Relaxed structures from a DFT study of these cases:
- a Ga vacancy with added H near the interface of amorphous Al2O3 on amorphous InGa3Zn2O8
- a Ga vacancy near the interface of amorphous Al2O3 on amorphous InGa3Zn2O8

They can include metastable forms and reference structures, such as a clean host or a free molecule. Learned potentials proposed many of the starting structures, and made any amorphous part.

A periodic cell (Al52Ga29In10O158Zn20, charge +1, net moment 2 μB), relaxed in r2SCAN:
269
Lattice="11 0 0 0 11 0 0 0 25.3497" pbc="T T T"
Ga 8.402 3.882 0.209
O 7.892 9.367 0.248
O 0.316 9.91 0.27
In 2.539 3.91 0.433
Zn 7.625 0.361 0.707
Zn 3.623 0.681 0.684
O 5.678 7.167 0.815
Ga 9.62 9.079 0.928
Ga 5.561 5.211 1.008
O 8.963 5.445 1.143
Ga 3.423 7.333 1.057
O 5.789 3.19 1.225
O 3.7 5.47 1.18
In 10.986 6.176 1.232
O 1.516 7.723 1.217
O 9.012 2.794 1.59
O 0.395 1.001 1.748
O 3.014 2.299 1.676
Zn 10.963 2.889 1.682
O 3.327 10.073 1.695
Zn 1.467 9.725 1.897
O 6.321 0.378 2.14
O 9.034 10.553 2.114
O 0.801 4.492 2.343
O 9.876 7.772 2.325
Ga 6.026 2.094 2.65
Zn 8.325 6.359 2.786
O 3.934 7.812 2.834
O 5.989 5.468 2.87
Ga 10.328 0.379 3.143
O 7.28 7.957 3.176
Zn 8.731 3.57 3.299
Ga 5.63 7.254 3.341
Ga 3.852 9.85 3.435
In 7.331 9.996 3.382
Ga 2.825 2.027 3.458
O 0.399 9.82 3.583
O 4.647 2.528 3.92
O 1.009 6.748 3.944
Ga 10.729 8.068 3.949
O 7.254 2.425 3.996
Zn 4.771 4.556 4.006
O 2.841 0.339 4.073
Ga 1.295 4.844 4.109
O 9.965 1.839 4.245
O 8.736 5.165 4.298
O 5.465 9.897 4.322
Zn 2.83 7.188 4.492
O 1.754 2.977 4.562
O 3.129 5.238 4.8
O 8.621 10.654 4.916
O 3.078 8.98 5.104
Zn 1.639 10.333 5.13
O 5.197 7.29 5.224
Ga 8.257 1.466 5.26
Ga 5.473 2.409 5.643
O 9.958 7.943 5.583
O 5.882 4.247 5.731
Zn 10.769 2.825 5.762
O 0.507 4.674 5.848
Ga 4.906 9.031 5.905
In 7.823 4.912 6.195
O 6.638 1.137 6.276
O 8.795 2.817 6.502
Zn 4.774 5.935 6.473
In 2.405 3.881 6.623
Zn 10.688 6.299 6.556
In 8.968 9.458 6.622
O 0.456 10.304 6.582
O 4.002 2.452 6.789
O 6.896 9.06 7.046
O 4.564 10.346 7.152
O 0.944 2.337 7.335
O 1.296 7.089 7.344
O 9.116 5.769 7.494
Zn 1.562 0.492 7.719
Ga 0.778 8.773 7.651
Ga 6.349 10.761 7.723
O 3.624 5.152 7.844
O 6.223 6.043 7.772
O 8.51 0.071 8.099
In 7.969 2.203 8.428
O 4.175 7.965 8.421
O 10.044 8.838 8.403
Ga 4.396 1.926 8.506
Zn 2.683 6.745 8.725
O 6.081 1.301 8.823
In 6.254 7.867 8.839
O 1.918 9.643 8.751
Ga 5.399 4.751 8.912
Ga 3.833 9.754 8.889
O 3.15 0.72 8.968
Ga 0.255 2.652 9.062
O 7.091 3.988 9.053
Zn 8.779 5.066 9.25
O 9.567 3.172 9.481
O 0.102 0.815 9.584
O 1.472 3.893 9.595
O 5.723 9.883 9.558
O 4.407 3.327 9.719
Ga 9.487 10.853 9.733
Ga 9.609 7.88 9.897
O 7.837 7.464 10.083
O 5.338 6.199 10.332
Zn 1.734 10.981 10.324
O 10.035 6.173 10.415
O 1.849 7.058 10.5
O 8.213 0.965 10.581
Zn 6.307 0.377 10.717
Ga 2.855 3.254 10.708
O 9.938 9.459 10.955
O 3.047 9.788 11.143
In 0.822 5.351 11.196
O 2.264 1.647 11.407
In 9.114 2.55 11.647
O 5.7 6.001 11.6
Zn 8.18 6.377 11.739
Ga 2.304 8.24 11.84
O 2.731 4.548 11.935
O 10.979 3.461 11.996
O 5.226 1.228 12.095
O 8.303 4.527 12.104
Zn 3.605 0.245 12.377
Zn 4.02 5.581 12.737
Ga 1.017 1.593 12.802
Ga 9.994 9.167 12.813
O 10.235 1.062 12.888
O 3.557 7.49 12.94
O 8.545 7.914 12.929
O 0.704 8.353 13.046
O 0.453 5.689 13.342
O 1.942 0.062 13.422
Ga 6.025 2.209 13.41
O 7.899 2.241 13.499
Al 0.076 4.04 13.703
O 6.049 4.059 13.736
Al 7.967 4.124 13.789
O 6.681 10.205 13.784
O 1.257 2.816 14.118
Ga 7.235 8.528 14.073
Al 0.655 7.082 14.354
O 9.71 10.016 14.438
Ga 9.496 0.958 14.648
O 9.585 3.894 14.611
O 7.67 5.655 14.734
Al 3.778 7.54 14.714
O 4.146 5.697 14.785
O 5.807 7.516 14.889
Al 5.884 5.418 15.021
O 5.516 1.541 15.096
O 3.372 9.314 15.064
Al 2.018 10.498 15.06
Al 6.485 0.032 15.296
O 2.115 6.838 15.274
O 10.294 7.326 15.479
O 3.217 3.442 15.662
Al 2.615 5.128 15.793
O 8.101 0.474 15.904
Al 1.575 2.537 15.864
Al 8.676 6.552 15.923
O 8.116 8.349 15.87
O 2.362 0.929 16.023
O 10.581 1.859 15.999
Al 9.981 9.054 15.967
O 0.724 9.693 16.01
Al 4.758 2.813 16.167
O 0.853 4.292 16.177
Al 9.928 3.574 16.415
O 5.845 4.23 16.427
O 5.778 9.851 16.398
Al 6.387 8.112 16.721
Al 4.12 9.461 16.653
O 8.145 2.935 16.979
O 9.142 5.176 16.969
O 4.336 7.746 17.02
O 7.039 6.427 17.146
Al 7.376 4.514 17.327
Al 8.079 1.278 17.492
O 2.747 5.388 17.559
O 4.438 1.973 17.651
Al 1.262 9.654 17.718
O 3.01 10.211 17.679
O 1.659 2.507 17.816
Al 2.821 1.049 17.902
O 10.246 9.104 18.026
Al 3.061 7.039 18.077
Al 1.308 4.353 18.157
O 1.539 7.979 18.178
O 6.646 0.634 18.315
O 10.418 3.456 18.255
O 6.939 8.574 18.39
O 9.454 0.818 18.515
Al 0.042 1.795 18.534
O 0.978 0.17 18.603
O 0.265 5.724 18.677
Al 10.89 7.435 18.838
Al 7.412 6.9 18.916
Al 9.578 5.019 18.958
O 7.626 4.806 19.082
O 9.16 6.894 19.116
Al 5.258 1.597 19.188
Al 6.506 10.085 19.325
Al 9.564 10.237 19.33
O 3.524 0.973 19.658
O 3.623 6.854 19.72
O 4.884 9.373 19.705
O 2.028 4.219 19.966
O 6.062 2.95 20.124
O 6.107 6.486 20.062
O 8.064 10.037 20.225
O 0.577 1.871 20.272
Al 1.107 0.133 20.474
Al 6.272 4.743 20.489
O 5.821 0.496 20.616
Al 3.063 5.489 20.645
O 0.325 7.542 20.648
O 2.286 9.77 20.612
O 9.84 4.653 20.712
Al 5.042 7.844 20.663
Al 3.964 10.55 20.676
O 10.584 10.226 20.753
Al 1.471 3.037 21.175
O 4.45 4.654 21.368
Al 6.632 1.852 21.477
Al 0.098 5.717 21.54
Al 1.921 8.255 21.574
O 1.828 6.332 21.672
O 6.36 8.53 21.709
O 3.717 8.129 21.933
Al 7.706 9.548 21.903
O 8.326 2.308 21.964
O 7.262 4.884 22.034
Al 8.88 4.113 22.126
O 2.817 2.437 22.22
O 1.121 0.374 22.278
O 0.649 4.053 22.363
O 4.044 10.92 22.499
Al 10.738 10.17 22.603
Al 4.224 3.436 22.655
O 9.212 9.057 22.722
O 5.72 2.506 22.842
O 9.938 6.094 22.775
O 7.198 0.066 22.874
Al 2.6 0.826 23.038
O 0.946 8.82 23.041
Al 8.518 1.304 23.453
Al 6.677 5.756 23.479
O 5.094 6.349 23.524
Al 4.333 7.882 23.54
Al 9.342 7.484 23.573
Al 5.482 10.776 23.573
O 10.043 0.469 23.863
O 9.362 3.789 23.888
Al 0.13 3.992 24.031
O 7.682 7.099 24.076
O 5.47 9.125 24.219
O 4.107 3.509 24.419
O 2.184 0.579 24.696
O 2.977 7.988 24.665
O 7.614 1.932 24.848
Al 5.771 2.624 24.77
O 6.722 4.549 24.84
Al 1.159 8.39 24.804
O 5.189 0.891 24.898
O 1.002 5.184 24.982
O 10.369 7.717 25.002
O 0.569 2.616 25.059
Al 6.684 8.177 25.122
Al 0.475 0.769 25.226

A periodic cell (Al52Ga29In10O158Zn20, net moment 1 μB), relaxed in r2SCAN:
269
Lattice="11 0 0 0 11 0 0 0 25.3497" pbc="T T T"
Ga 8.384 3.878 0.242
O 7.88 9.365 0.234
O 0.281 9.907 0.252
In 2.536 3.917 0.422
Zn 7.599 0.34 0.68
Zn 3.618 0.701 0.661
O 5.806 7.174 0.932
Ga 9.598 9.068 0.919
Ga 5.57 5.215 0.989
O 3.707 5.498 1.137
Ga 3.302 7.327 1.056
O 5.79 3.181 1.222
O 8.924 5.439 1.199
In 10.939 6.162 1.22
O 1.448 7.728 1.209
O 9.002 2.795 1.629
O 3.003 2.312 1.671
Zn 10.956 2.873 1.703
O 3.287 10.108 1.683
O 0.383 0.975 1.752
Zn 1.425 9.794 1.878
O 6.314 0.372 2.131
O 9.014 10.543 2.111
O 0.782 4.492 2.348
O 9.858 7.767 2.328
Ga 6.027 2.087 2.644
O 3.902 7.831 2.779
O 5.981 5.439 2.86
Zn 8.32 6.363 2.85
Ga 10.295 0.374 3.149
Ga 5.626 7.259 3.16
Zn 8.71 3.586 3.328
O 7.286 7.958 3.279
Ga 3.814 9.876 3.413
In 7.316 10 3.389
Ga 2.819 2.035 3.453
O 0.378 9.82 3.582
O 4.643 2.516 3.911
O 1.027 6.748 3.938
Ga 10.74 8.058 3.938
O 7.24 2.409 4.009
Zn 4.788 4.55 4.02
O 2.8 0.351 4.073
Ga 1.288 4.845 4.107
O 9.964 1.84 4.254
O 5.429 9.943 4.299
O 8.711 5.158 4.359
Zn 2.865 7.178 4.465
O 1.746 2.975 4.561
O 3.128 5.218 4.788
O 8.633 10.653 4.907
O 5.12 7.299 5.136
O 3.038 8.992 5.064
Zn 1.599 10.335 5.128
Ga 8.262 1.46 5.269
Ga 5.483 2.389 5.629
O 9.981 7.933 5.579
O 5.872 4.226 5.741
Zn 10.756 2.833 5.78
Ga 4.862 9.027 5.838
O 0.513 4.67 5.852
O 6.636 1.103 6.264
In 7.795 4.922 6.274
Zn 4.76 5.965 6.425
O 8.801 2.796 6.518
In 2.422 3.862 6.596
Zn 10.696 6.292 6.561
In 9.007 9.464 6.618
O 0.435 10.275 6.601
O 3.999 2.414 6.767
O 6.946 9.058 7.05
O 4.566 10.271 7.153
O 0.952 2.33 7.348
O 1.322 7.062 7.353
O 9.15 5.761 7.53
Zn 1.555 0.471 7.721
O 6.242 6.076 7.69
Ga 0.775 8.735 7.67
Ga 6.341 10.739 7.703
O 3.647 5.145 7.81
O 8.554 0.068 8.108
In 7.989 2.18 8.447
O 10.034 8.768 8.398
Ga 4.397 1.908 8.491
O 4.179 7.925 8.506
O 6.085 1.28 8.806
Ga 5.402 4.76 8.839
Zn 2.679 6.704 8.766
In 6.269 7.869 8.792
O 1.908 9.624 8.756
O 3.167 0.68 8.941
O 7.095 3.997 8.906
Ga 3.833 9.717 8.926
Ga 0.265 2.658 9.072
Zn 8.776 5.063 9.279
O 9.577 3.18 9.509
O 0.11 0.818 9.604
O 1.469 3.899 9.629
O 5.75 9.87 9.551
O 4.403 3.314 9.678
Ga 9.488 10.868 9.757
Ga 9.544 7.861 9.899
O 7.779 7.349 10.093
O 5.03 5.994 10.338
Zn 1.755 10.981 10.313
O 10.017 6.178 10.482
O 1.825 7.021 10.526
O 8.212 0.995 10.578
Zn 6.311 0.375 10.706
Ga 2.88 3.262 10.717
O 9.877 9.446 10.946
O 3.072 9.769 11.11
In 0.806 5.311 11.268
O 2.29 1.632 11.379
O 5.592 5.531 11.46
In 9.164 2.54 11.687
Zn 8.332 6.332 11.813
Ga 2.299 8.235 11.831
O 2.733 4.521 11.978
O 5.239 1.211 12.097
O 0.013 3.433 12.105
O 8.309 4.479 12.109
Zn 3.614 0.232 12.374
Zn 4.001 5.627 12.734
Ga 1.008 1.569 12.753
Ga 9.996 9.198 12.819
O 10.239 0.973 12.854
O 3.564 7.522 12.938
O 8.552 7.923 12.928
O 0.693 8.355 13.034
O 1.955 0.022 13.394
Ga 6.043 2.174 13.425
O 0.434 5.685 13.366
O 7.921 2.187 13.518
O 6.081 4.018 13.761
Al 7.978 4.098 13.799
O 6.681 10.198 13.797
Al 0.186 4.036 13.908
O 1.328 2.699 14.095
Ga 7.244 8.523 14.089
Al 0.649 7.091 14.36
O 9.695 10.01 14.458
Ga 9.476 0.954 14.637
O 9.57 3.845 14.612
O 7.677 5.661 14.711
Al 3.782 7.545 14.715
O 4.152 5.696 14.773
O 5.804 7.515 14.891
Al 5.891 5.405 15.014
O 5.514 1.523 15.111
O 3.383 9.313 15.078
Al 2.031 10.498 15.051
Al 6.477 0.013 15.316
O 2.124 6.849 15.258
O 10.289 7.333 15.483
O 3.242 3.445 15.659
Al 1.621 2.53 15.84
Al 2.6 5.125 15.765
O 8.091 0.461 15.917
O 0.836 4.301 15.867
Al 8.672 6.553 15.928
O 8.107 8.345 15.878
O 2.38 0.919 16.033
O 10.569 1.843 15.999
Al 9.991 9.058 15.994
O 0.738 9.694 15.998
Al 4.767 2.804 16.181
Al 9.89 3.544 16.405
O 5.848 4.225 16.427
O 5.766 9.833 16.408
Al 6.376 8.1 16.726
Al 4.11 9.439 16.677
O 9.124 5.155 16.944
O 8.132 2.924 16.998
O 4.323 7.722 17.04
O 7.026 6.418 17.134
Al 7.367 4.511 17.338
Al 8.068 1.265 17.5
O 2.705 5.363 17.537
O 4.435 1.979 17.673
Al 1.263 9.659 17.716
O 3.017 10.211 17.697
O 1.672 2.564 17.776
Al 2.817 1.048 17.912
O 10.26 9.144 18.017
Al 3.037 7.011 18.097
O 10.45 3.474 18.209
O 1.546 7.988 18.165
O 6.632 0.626 18.311
Al 1.35 4.358 18.293
O 6.916 8.568 18.392
O 9.452 0.832 18.515
Al 0.041 1.805 18.501
O 1.003 0.207 18.569
O 0.274 5.738 18.588
Al 9.598 5.062 18.91
Al 7.409 6.897 18.908
Al 10.913 7.445 18.899
O 9.155 6.908 19.028
O 7.623 4.823 19.082
Al 5.257 1.595 19.214
Al 6.495 10.086 19.331
Al 9.557 10.247 19.329
O 3.521 0.966 19.676
O 4.873 9.379 19.712
O 3.585 6.829 19.751
O 2.034 4.247 20.035
O 6.065 2.968 20.125
O 6.103 6.5 20.067
O 0.6 1.898 20.229
O 8.058 10.021 20.212
Al 1.105 0.154 20.46
Al 6.292 4.756 20.503
O 5.855 0.515 20.626
O 0.318 7.543 20.627
O 2.246 9.755 20.603
O 9.887 4.739 20.652
Al 5.033 7.851 20.668
Al 3.911 10.515 20.682
Al 3.055 5.519 20.79
O 10.555 10.321 20.751
Al 1.422 3.047 21.216
O 4.492 4.676 21.418
Al 6.67 1.886 21.475
Al 0.139 5.87 21.48
Al 1.85 8.16 21.524
O 6.346 8.554 21.723
O 1.889 6.249 21.891
O 3.703 8.142 21.922
Al 7.704 9.565 21.898
O 8.355 2.365 21.976
O 7.298 4.915 22.037
Al 8.997 4.252 22.144
O 2.802 2.466 22.239
O 1.125 0.402 22.263
O 0.498 3.964 22.376
O 4.038 10.928 22.495
Al 10.739 10.181 22.573
Al 4.232 3.432 22.662
O 9.895 6.065 22.733
O 9.209 9.065 22.711
O 5.731 2.508 22.846
O 7.215 0.08 22.881
Al 2.596 0.838 23.034
O 0.922 8.825 23.029
Al 8.534 1.348 23.445
Al 6.678 5.759 23.478
Al 9.336 7.483 23.535
Al 4.298 7.908 23.537
O 5.114 6.403 23.629
Al 5.489 10.778 23.554
O 10.049 0.49 23.857
O 9.342 3.828 23.953
Al 0.111 3.976 24.057
O 7.688 7.099 24.064
O 5.451 9.134 24.236
O 4.113 3.504 24.427
O 2.167 0.583 24.69
O 2.948 8.013 24.677
Al 5.781 2.622 24.766
O 6.711 4.552 24.844
Al 1.12 8.396 24.779
O 5.193 0.889 24.89
O 7.618 1.936 24.857
O 0.989 5.177 24.993
O 10.344 7.698 24.983
O 0.559 2.613 25.094
Al 6.678 8.164 25.106
Al 0.452 0.769 25.209

A periodic cell (Al52Ga29In10O158Zn20, charge -1), relaxed in r2SCAN:
269
Lattice="11 0 0 0 11 0 0 0 25.3497" pbc="T T T"
Ga 8.376 3.844 0.178
O 7.855 9.349 0.238
O 0.306 9.862 0.268
In 2.547 3.883 0.433
Zn 7.551 0.326 0.709
Zn 3.623 0.622 0.702
O 5.627 7.16 0.755
Ga 9.593 9.062 0.9
Ga 5.566 5.228 1.038
O 8.936 5.403 1.116
Ga 3.461 7.316 1.078
O 5.8 3.194 1.234
O 3.702 5.439 1.189
In 10.964 6.153 1.208
O 1.516 7.678 1.213
O 9.048 2.729 1.51
Zn 10.995 2.83 1.632
O 0.396 0.945 1.734
O 3.021 2.261 1.691
O 3.33 10.03 1.754
Zn 1.468 9.649 1.891
O 8.995 10.519 2.109
O 6.298 0.372 2.219
O 0.764 4.453 2.303
O 9.852 7.759 2.291
Ga 6.041 2.117 2.666
Zn 8.255 6.352 2.687
O 5.998 5.516 2.904
O 3.934 7.753 2.893
Ga 10.308 0.335 3.116
Zn 8.825 3.541 3.186
O 7.275 7.922 3.205
In 7.298 9.96 3.437
Ga 2.851 1.992 3.478
Ga 3.859 9.769 3.5
Ga 5.619 7.289 3.569
O 0.392 9.795 3.579
O 4.665 2.56 3.934
O 0.956 6.738 3.922
Ga 10.679 8.048 3.931
O 7.315 2.496 3.951
Zn 4.76 4.601 4.018
O 2.919 0.312 4.132
Ga 1.22 4.827 4.052
O 8.868 5.157 4.141
O 9.976 1.82 4.205
O 5.458 9.608 4.391
O 1.701 2.904 4.546
Zn 2.784 7.118 4.542
O 3.044 5.172 4.642
O 8.659 10.648 4.887
Zn 1.625 10.324 5.11
Ga 8.276 1.462 5.2
O 3.017 8.917 5.16
O 5.158 7.137 5.399
Ga 5.49 2.429 5.649
O 9.91 7.961 5.57
Zn 10.817 2.743 5.741
O 5.998 4.255 5.751
O 0.409 4.66 5.769
In 8.018 4.785 5.979
O 6.647 1.099 6.12
Ga 4.734 8.88 6.13
O 8.815 2.786 6.48
In 2.356 3.884 6.503
Zn 10.676 6.323 6.543
In 9.013 9.503 6.64
O 0.472 10.393 6.588
Zn 4.955 5.73 6.72
O 4.024 2.527 6.759
O 6.979 9.082 7.095
O 4.609 10.514 7.071
O 0.976 2.361 7.341
O 1.24 7.215 7.254
O 9.053 5.743 7.418
O 3.381 5.199 7.628
Ga 6.407 10.846 7.629
Zn 1.661 0.561 7.708
Ga 0.799 8.884 7.671
O 4.264 8.153 8.011
O 8.563 0.158 8.055
O 6.087 5.936 8.254
Ga 4.452 2.129 8.493
In 8.095 2.285 8.489
Zn 2.757 6.794 8.459
O 10.096 8.975 8.48
O 6.149 1.464 8.698
O 2.026 9.731 8.714
In 6.325 7.934 8.848
Ga 3.953 9.932 8.809
O 3.234 0.872 8.972
Ga 0.409 2.638 9.133
Zn 8.978 5.173 9.277
O 9.74 3.224 9.424
O 5.838 10.011 9.455
O 0.194 0.79 9.621
O 7.391 3.955 9.612
O 1.614 3.868 9.677
Ga 5.798 4.814 9.651
Ga 9.544 10.865 9.704
O 4.504 3.457 9.798
O 8.001 7.319 9.956
Ga 9.738 7.914 9.97
O 10.409 6.245 10.198
O 2.278 6.982 10.335
Zn 1.862 10.93 10.344
O 8.271 1.051 10.518
Zn 6.342 0.517 10.646
O 5.228 7.357 10.694
Ga 2.945 3.229 10.806
O 9.835 9.502 11.003
O 3.44 9.784 10.956
In 1.056 5.46 11.226
O 5.657 6.025 11.198
Ga 3.451 7.963 11.324
O 2.296 1.603 11.426
In 9.085 2.689 11.597
Zn 7.858 6.479 11.724
O 5.206 1.324 12.022
O 0.021 3.407 11.968
O 2.857 4.519 12.048
O 8.443 4.739 12.147
Zn 3.642 0.237 12.379
Ga 0.971 1.571 12.781
Zn 4.31 5.394 12.847
O 8.345 7.975 12.9
Ga 9.883 9.143 12.871
O 10.165 1.096 12.965
O 3.707 7.322 12.971
O 0.465 8.351 13.162
Ga 5.936 2.361 13.348
O 7.768 2.451 13.35
O 0.485 5.65 13.313
O 1.953 0.026 13.366
O 5.883 4.261 13.611
Al 0.073 4.011 13.665
Al 8.002 4.233 13.762
O 6.568 10.244 13.775
O 1.231 2.772 14.12
Ga 7.147 8.585 14.132
Al 0.573 7.072 14.329
O 9.608 10.005 14.521
O 9.587 3.88 14.607
Ga 9.565 0.899 14.739
Al 3.697 7.498 14.722
O 7.64 5.661 14.773
O 5.774 7.529 14.946
O 5.466 1.621 15.022
O 4.126 5.724 14.978
Al 1.985 10.458 15.017
Al 5.869 5.519 15.146
O 3.339 9.273 15.059
Al 6.417 0.099 15.271
O 2.044 6.825 15.251
O 10.241 7.28 15.529
O 3.184 3.444 15.665
Al 2.566 5.137 15.822
O 8.03 0.561 15.862
Al 1.567 2.523 15.866
O 8.065 8.351 15.907
O 2.344 0.901 15.989
Al 8.632 6.562 15.977
Al 9.975 9.011 16.005
O 0.699 9.693 16.008
O 10.592 1.844 16.058
Al 4.718 2.821 16.172
O 0.831 4.272 16.178
Al 9.934 3.581 16.422
O 5.863 4.182 16.406
O 5.737 9.888 16.38
Al 4.086 9.456 16.648
Al 6.334 8.13 16.753
O 8.15 2.92 17.017
O 9.094 5.153 16.972
O 6.964 6.406 17.138
O 4.325 7.771 17.099
Al 7.364 4.476 17.347
Al 8.05 1.266 17.499
O 4.43 1.95 17.646
O 2.727 5.389 17.581
Al 1.24 9.648 17.72
O 2.988 10.213 17.677
O 1.664 2.499 17.815
Al 2.804 1.033 17.905
O 10.235 9.112 18.027
Al 3.038 7.033 18.13
Al 1.288 4.359 18.183
O 1.531 7.987 18.187
O 6.624 0.61 18.311
O 10.418 3.453 18.257
O 6.894 8.566 18.406
O 9.432 0.802 18.5
Al 0.026 1.786 18.514
O 0.959 0.167 18.597
O 0.236 5.739 18.59
Al 9.576 5.05 18.927
Al 7.373 6.882 18.918
Al 10.886 7.434 18.913
O 9.117 6.898 19.048
O 7.59 4.812 19.088
Al 5.247 1.571 19.202
Al 9.548 10.229 19.332
Al 6.48 10.078 19.356
O 3.525 0.944 19.663
O 4.854 9.367 19.718
O 3.568 6.839 19.785
O 1.994 4.241 19.996
O 6.06 2.94 20.113
O 6.072 6.48 20.074
O 8.052 10.012 20.218
O 0.569 1.865 20.253
Al 1.069 0.13 20.479
Al 6.261 4.733 20.5
O 5.855 0.493 20.623
O 0.299 7.519 20.643
O 2.219 9.746 20.604
O 9.865 4.723 20.663
Al 5.013 7.839 20.682
Al 3.884 10.492 20.685
Al 3.03 5.486 20.761
O 10.527 10.293 20.773
Al 1.418 3.042 21.179
O 4.463 4.617 21.372
Al 6.662 1.864 21.466
Al 0.139 5.835 21.493
Al 1.844 8.138 21.523
O 6.351 8.538 21.702
O 1.895 6.235 21.888
O 3.686 8.186 21.924
Al 7.704 9.545 21.901
O 8.344 2.332 21.969
O 7.282 4.88 22.031
Al 8.974 4.216 22.132
O 2.778 2.441 22.229
O 1.105 0.366 22.29
O 0.521 3.971 22.354
O 4.031 10.939 22.489
Al 4.214 3.402 22.646
Al 10.729 10.139 22.592
O 9.198 9.031 22.727
O 5.712 2.471 22.84
O 9.889 6.03 22.751
O 7.213 0.059 22.883
Al 2.581 0.821 23.04
O 0.924 8.791 23.04
Al 8.53 1.325 23.449
Al 6.656 5.742 23.46
O 5.085 6.367 23.462
Al 9.329 7.447 23.547
Al 4.293 7.886 23.519
Al 5.48 10.786 23.545
O 10.035 0.448 23.881
O 9.358 3.755 23.914
Al 0.129 3.94 24.033
O 7.668 7.08 24.068
O 5.445 9.133 24.193
O 4.1 3.47 24.416
O 2.195 0.52 24.702
O 2.978 7.981 24.688
O 7.587 1.917 24.848
Al 5.762 2.613 24.768
O 6.691 4.543 24.831
Al 1.158 8.35 24.785
O 5.199 0.863 24.921
O 0.607 2.563 25.043
O 0.991 5.136 24.985
O 10.354 7.674 24.983
Al 6.65 8.167 25.079
Al 0.474 0.715 25.209
